Relaxed structures: Pm-3m RuAl(110) on Pca21 ZrO2(110)

3 cells of RuAl(110) on 1 of ZrO2(110), with [1-11] along [001]; the film is strained by +0.2% and −1.4% in the plane and +0.5% along its normal. The learned potential PET-MAD placed the film on the substrate, for up to three pairs of terminations. DFT then relaxed up to 6 Å on each side of the interface, with the rest of the substrate held and the rest of the film rigid, and the same atoms of each slab alone.

The strained slab of Pm-3m RuAl(110) alone (18 Al and 18 Ru atoms), relaxed in r2SCAN+rVV10:
36
Lattice="5.0854 0 0 0 7.3101 0 0 0 24" pbc="T T F"
Ru 3.877 1.301 6.72
Ru 0.485 3.736 6.721
Ru 2.18 6.173 6.72
Al 1.335 1.3 6.755
Al 3.028 3.737 6.756
Al 4.723 6.173 6.755
Ru 0.486 0.082 8.85
Al 3.028 0.082 8.817
Al 4.723 2.518 8.818
Al 1.333 4.955 8.818
Ru 2.181 2.518 8.85
Ru 3.876 4.955 8.85
Al 1.333 1.3 10.95
Ru 3.875 1.3 10.928
Ru 0.485 3.737 10.928
Al 3.028 3.736 10.95
Ru 2.181 6.173 10.928
Al 4.723 6.173 10.949
Al 3.027 0.081 13.046
Al 4.722 2.518 13.046
Al 1.332 4.955 13.046
Ru 0.486 0.081 13.06
Ru 2.181 2.518 13.06
Ru 3.876 4.955 13.06
Ru 3.876 1.3 15.141
Ru 0.486 3.736 15.141
Ru 2.181 6.173 15.141
Al 1.333 1.3 15.171
Al 3.028 3.736 15.171
Al 4.723 6.173 15.171
Al 3.029 0.084 17.222
Al 4.724 2.521 17.222
Al 1.334 4.957 17.222
Ru 0.488 0.084 17.257
Ru 2.184 2.521 17.257
Ru 3.879 4.957 17.257

The interface (18 Al, 40 O, 18 Ru and 20 Zr atoms), relaxed in r2SCAN+rVV10:
96
Lattice="5.0854 0 0 0 7.3101 0 0 0 43.2" pbc="T T F"
O 2.822 5.507 6.576
Zr 2.353 3.627 7.343
O 3.853 1.583 7.446
O 1.371 1.667 7.464
Zr 2.623 7.285 7.508
O 0.573 4.38 7.607
O 3.165 4.057 9.047
O 1.244 6.842 8.964
Zr 0.017 1.344 9.082
O 3.82 6.774 9.139
Zr 0.008 5.056 9.402
O 0.665 3.089 9.925
O 3.212 1.618 10.291
Zr 2.52 6.98 10.879
Zr 2.534 3.383 11.008
O 1.275 5.254 11.116
O 0.701 0.701 11.185
O 3.812 5.104 11.231
O 1.272 3.077 12.647
O 3.252 0.184 12.68
O 3.814 2.944 12.775
Zr 0.008 4.796 12.902
Zr 0.008 1.261 13.027
O 0.709 6.601 13.539
O 3.252 5.098 13.991
Zr 2.551 3.129 14.503
Zr 2.551 6.904 14.628
O 1.272 1.446 14.754
O 0.709 4.205 14.849
O 3.814 1.312 14.882
O 3.252 3.693 16.332
O 1.272 6.585 16.299
O 3.814 6.452 16.427
Zr 0.008 0.994 16.554
Zr 0.008 4.769 16.679
O 0.709 2.799 17.191
O 3.252 1.297 17.643
Zr 2.551 6.637 18.155
Zr 2.551 3.102 18.28
O 1.272 4.954 18.406
O 0.709 0.403 18.501
O 3.814 4.821 18.534
O 1.282 2.768 19.928
O 3.274 7.168 19.993
O 3.809 2.695 20.088
Zr 0.034 4.488 20.183
Zr 5.072 0.969 20.322
O 0.759 6.309 20.766
O 3.463 4.837 21.589
Zr 2.531 2.834 21.859
Zr 2.499 6.66 21.983
O 1.251 1.165 22.08
O 0.739 3.858 22.084
O 3.786 1.067 22.187
O 1.083 6.212 23.416
Zr 4.683 4.576 23.627
O 3.031 3.328 23.738
Zr 0.007 0.542 23.801
O 3.627 6.382 23.816
O 0.392 2.991 24.798
Ru 2.217 3.607 25.874
Ru 3.935 6.112 26
Ru 0.629 1.297 26.16
Al 1.381 6.109 26.175
Al 3.129 1.222 26.302
Al 4.709 3.725 26.343
Al 4.762 0.009 28.227
Al 3.075 4.908 28.19
Ru 2.211 0.026 28.268
Al 1.423 2.522 28.288
Ru 3.935 2.476 28.289
Ru 0.553 4.918 28.253
Al 3.075 1.249 30.391
Ru 0.53 1.259 30.354
Ru 2.261 3.713 30.37
Al 4.806 3.698 30.387
Al 1.378 6.132 30.386
Ru 3.924 6.122 30.354
Ru 2.241 0.037 32.499
Al 4.783 0.038 32.485
Al 1.393 2.474 32.485
Ru 3.937 2.474 32.499
Ru 0.546 4.911 32.499
Al 3.088 4.911 32.485
Ru 0.546 1.256 34.58
Al 3.089 1.256 34.61
Ru 2.241 3.693 34.58
Al 4.784 3.693 34.61
Al 1.394 6.13 34.61
Ru 3.937 6.129 34.58
Ru 2.244 0.04 36.696
Al 4.785 0.04 36.661
Al 1.395 2.477 36.661
Ru 3.939 2.477 36.696
Ru 0.549 4.913 36.696
Al 3.09 4.913 36.661
